Relaxed structures: P4/mmm TaRu(101) on P6/mmm TaB2(10-11)

6 cells of TaRu(101) on 6 of TaB2(10-11), with [010] along [2-1-1-3]; the film is strained by −0.7% and −4.5% in the plane and +3.0% along its normal. The learned potential PET-MAD placed the film on the substrate, for up to three pairs of terminations. DFT then relaxed up to 6 Å on each side of the interface, with the rest of the substrate held and the rest of the film rigid, and the same atoms of each slab alone.

The interface (72 B, 36 Ru and 72 Ta atoms), relaxed in r2SCAN+rVV10:
180
Lattice="-3.082 -8.5047 0 9.2459 0 0 0 0 38.4" pbc="T T F"
B 0.002 -6.666 6.814
B 3.084 -6.666 6.814
B 6.166 -6.666 6.814
B 1.543 -2.414 6.814
B 4.625 -2.414 6.814
B 7.707 -2.414 6.814
B -1.54 -6.013 7.089
B 1.542 -6.013 7.089
B 4.624 -6.013 7.089
B 0.001 -1.761 7.089
B 3.083 -1.761 7.089
B 6.165 -1.761 7.089
Ta -1.54 -8.447 7.22
Ta 1.542 -8.447 7.22
Ta 4.624 -8.447 7.22
Ta 0.001 -4.194 7.22
Ta 3.083 -4.194 7.22
Ta 6.165 -4.194 7.22
B -1.54 -4.918 8.855
B 1.542 -4.918 8.855
B 4.624 -4.918 8.855
B 0.001 -0.666 8.855
B 3.083 -0.666 8.855
B 6.165 -0.666 8.855
Ta 0.001 -6.734 9.211
Ta 3.083 -6.734 9.211
Ta 6.165 -6.734 9.211
Ta 1.542 -2.481 9.211
Ta 4.624 -2.481 9.211
Ta 7.706 -2.481 9.211
B 0 -4.327 9.534
B 3.082 -4.327 9.534
B 6.164 -4.327 9.534
B 1.541 -0.075 9.534
B 4.623 -0.075 9.534
B 7.705 -0.075 9.534
B -1.541 -7.432 10.925
B 1.541 -7.432 10.925
B 4.623 -7.432 10.925
B 0 -3.18 10.925
B 3.082 -3.18 10.925
B 6.164 -3.18 10.925
Ta -1.541 -5.023 11.268
Ta 1.541 -5.023 11.268
Ta 4.623 -5.023 11.268
Ta 0 -0.771 11.268
Ta 3.082 -0.771 11.268
Ta 6.164 -0.771 11.268
B 0 -6.873 11.616
B 3.082 -6.873 11.616
B 6.164 -6.873 11.616
B 1.541 -2.62 11.616
B 4.623 -2.62 11.616
B 7.705 -2.62 11.616
B 0 -5.756 13.002
B 3.082 -5.756 13.002
B 6.164 -5.756 13.002
B 1.541 -1.504 13.002
B 4.623 -1.504 13.002
B 7.705 -1.504 13.002
Ta 1.528 -7.599 13.319
Ta 4.614 -7.598 13.337
Ta -0.008 -3.351 13.338
Ta 6.166 -3.35 13.344
Ta 3.074 -3.347 13.335
Ta -1.55 -7.586 13.352
B -1.543 -5.189 13.71
B 1.53 -5.195 13.698
B 4.633 -5.195 13.696
B -0.007 -0.935 13.701
B 3.082 -0.935 13.698
B 6.166 -0.943 13.694
B 4.619 -4.053 15.047
B -0.017 -8.319 15.081
B 3.083 -8.311 15.058
B 6.166 -8.311 15.112
B 1.514 -4.059 15.076
B 7.697 -4.067 15.119
Ta 3.067 -5.917 15.405
Ta 1.512 -1.669 15.38
Ta 4.624 -1.676 15.417
Ta -0.016 -5.918 15.466
Ta 6.158 -5.902 15.454
Ta 7.699 -1.669 15.452
B 1.528 -7.753 15.737
B 3.064 -3.485 15.73
B -1.547 -7.746 15.822
B 4.642 -7.74 15.771
B -0.028 -3.499 15.821
B 6.162 -3.49 15.807
B 1.552 -6.62 17.126
B 4.646 -6.576 17.234
B 3.078 -2.377 17.207
Ta 3.103 -8.438 17.338
B -0.045 -2.354 17.343
B 6.135 -2.371 17.279
B -1.531 -6.646 17.358
Ta 1.551 -4.186 17.429
Ta 4.555 -4.181 17.363
Ta 3.111 -0.011 17.44
Ta 6.155 -8.441 17.52
Ta 7.697 -4.19 17.527
B 1.525 -1.768 17.619
B 3.086 -5.999 17.776
B 0.034 -6.066 17.951
B 6.17 -6.016 17.982
B 4.602 -1.827 17.974
B 7.629 -1.788 18.037
Ru 1.753 -6.884 19.267
Ta 4.467 -6.336 19.642
Ta 5.529 -3.342 19.835
Ta 1.376 -1.931 19.777
Ta -0.787 -7.549 19.954
Ta 0.309 -4.797 20.019
Ru 2.938 -4.088 20.01
Ru 3.893 -1.184 20.041
Ta 6.567 -0.508 19.992
Ru 6.995 -5.51 20.154
Ru 8.113 -2.66 20.159
Ru 6.031 -8.36 20.34
Ta 1.392 -8.245 22.131
Ta 2.447 -5.588 22.08
Ru 4.968 -4.782 22.21
Ta 3.433 -2.673 22.178
Ru -0.192 -6.173 22.342
Ta 7.514 -4.059 22.329
Ru 0.88 -3.382 22.27
Ru 5.977 -1.94 22.275
Ru 1.919 -0.531 22.299
Ru 3.955 -7.644 22.358
Ta 6.481 -6.886 22.379
Ta 8.603 -1.266 22.378
Ru 1.922 -6.932 24.444
Ru 2.942 -4.111 24.382
Ru 3.978 -1.252 24.404
Ru 6.058 -8.364 24.549
Ru 7.059 -5.513 24.538
Ru 8.09 -2.693 24.518
Ta 0.447 -4.809 24.65
Ta -0.581 -7.648 24.656
Ta 4.496 -6.213 24.674
Ta 5.51 -3.385 24.655
Ta 1.483 -1.99 24.664
Ta 6.556 -0.55 24.674
Ru 4.429 -7.826 26.947
Ta -2.249 -7.117 26.947
Ru 0.32 -6.409 26.947
Ta 2.888 -5.7 26.947
Ru 5.457 -4.991 26.947
Ta -1.222 -4.282 26.947
Ru 1.347 -3.574 26.947
Ta 3.915 -2.865 26.947
Ru 6.484 -2.156 26.947
Ta -0.194 -1.447 26.947
Ru 2.375 -0.739 26.947
Ta 4.942 -0.03 26.947
Ta -0.129 -7.848 29.26
Ru 2.446 -7.142 29.29
Ta 5.007 -6.431 29.26
Ru -1.664 -5.724 29.29
Ta 0.898 -5.013 29.26
Ru 3.473 -4.307 29.29
Ta 6.035 -3.596 29.26
Ru -0.636 -2.889 29.29
Ta 1.925 -2.179 29.26
Ru 4.5 -1.472 29.29
Ta 7.062 -0.761 29.26
Ru 0.391 -0.054 29.29
Ru 4.501 -7.852 31.365
Ru 0.392 -6.434 31.365
Ru 5.528 -5.017 31.365
Ru 1.419 -3.599 31.365
Ru 6.556 -2.182 31.365
Ru 2.447 -0.765 31.365
Ta -2.182 -7.141 31.635
Ta 2.954 -5.723 31.635
Ta -1.155 -4.306 31.635
Ta 3.982 -2.889 31.635
Ta -0.128 -1.471 31.635
Ta 5.009 -0.054 31.635

The strained slab of P4/mmm TaRu(101) alone (36 Ru and 36 Ta atoms), relaxed in r2SCAN+rVV10:
72
Lattice="-3.082 -8.5047 0 9.2459 0 0 0 0 25.6" pbc="T T F"
Ta -0.489 -7.619 6.922
Ta 4.648 -6.202 6.922
Ta 0.538 -4.784 6.922
Ta 5.675 -3.367 6.922
Ta 1.566 -1.949 6.922
Ta 6.702 -0.532 6.922
Ru 6.186 -8.333 7.214
Ru 2.076 -6.916 7.214
Ru 7.213 -5.498 7.214
Ru 3.104 -4.081 7.214
Ru 8.24 -2.663 7.214
Ru 4.131 -1.246 7.214
Ta 1.556 -8.331 9.287
Ru 4.117 -7.623 9.3
Ta 6.692 -6.913 9.287
Ru 0.008 -6.206 9.301
Ta 2.583 -5.496 9.287
Ru 5.145 -4.788 9.301
Ta 7.72 -4.078 9.287
Ru 1.036 -3.371 9.301
Ta 3.61 -2.661 9.287
Ru 6.172 -1.953 9.301
Ta 8.747 -1.243 9.287
Ru 2.063 -0.536 9.301
Ru 6.208 -8.351 11.498
Ru 2.099 -6.934 11.498
Ru 7.236 -5.516 11.498
Ru 3.127 -4.099 11.498
Ru 8.263 -2.681 11.498
Ru 4.154 -1.264 11.498
Ta -0.442 -7.636 11.699
Ta 4.694 -6.218 11.699
Ta 0.585 -4.801 11.699
Ta 5.722 -3.383 11.699
Ta 1.613 -1.966 11.699
Ta 6.749 -0.548 11.699
Ru 4.612 -7.834 13.978
Ta -2.066 -7.125 13.977
Ru 0.503 -6.416 13.978
Ta 3.07 -5.707 13.977
Ru 5.639 -4.999 13.978
Ta -1.039 -4.29 13.977
Ru 1.53 -3.581 13.978
Ta 4.098 -2.872 13.977
Ru 6.667 -2.164 13.978
Ta -0.012 -1.455 13.977
Ru 2.558 -0.746 13.978
Ta 5.125 -0.038 13.977
Ta 0.053 -7.856 16.291
Ru 2.628 -7.149 16.321
Ta 5.19 -6.439 16.291
Ru -1.481 -5.732 16.321
Ta 1.081 -5.021 16.291
Ru 3.656 -4.314 16.321
Ta 6.217 -3.604 16.291
Ru -0.454 -2.897 16.321
Ta 2.108 -2.186 16.291
Ru 4.683 -1.48 16.321
Ta 7.245 -0.769 16.291
Ru 0.574 -0.062 16.321
Ru 4.684 -7.86 18.396
Ru 0.575 -6.442 18.396
Ru 5.711 -5.025 18.396
Ru 1.602 -3.607 18.396
Ru 6.739 -2.19 18.396
Ru 2.629 -0.772 18.396
Ta -2 -7.149 18.666
Ta 3.137 -5.731 18.666
Ta -0.972 -4.314 18.666
Ta 4.164 -2.896 18.666
Ta 0.055 -1.479 18.666
Ta 5.192 -0.061 18.666
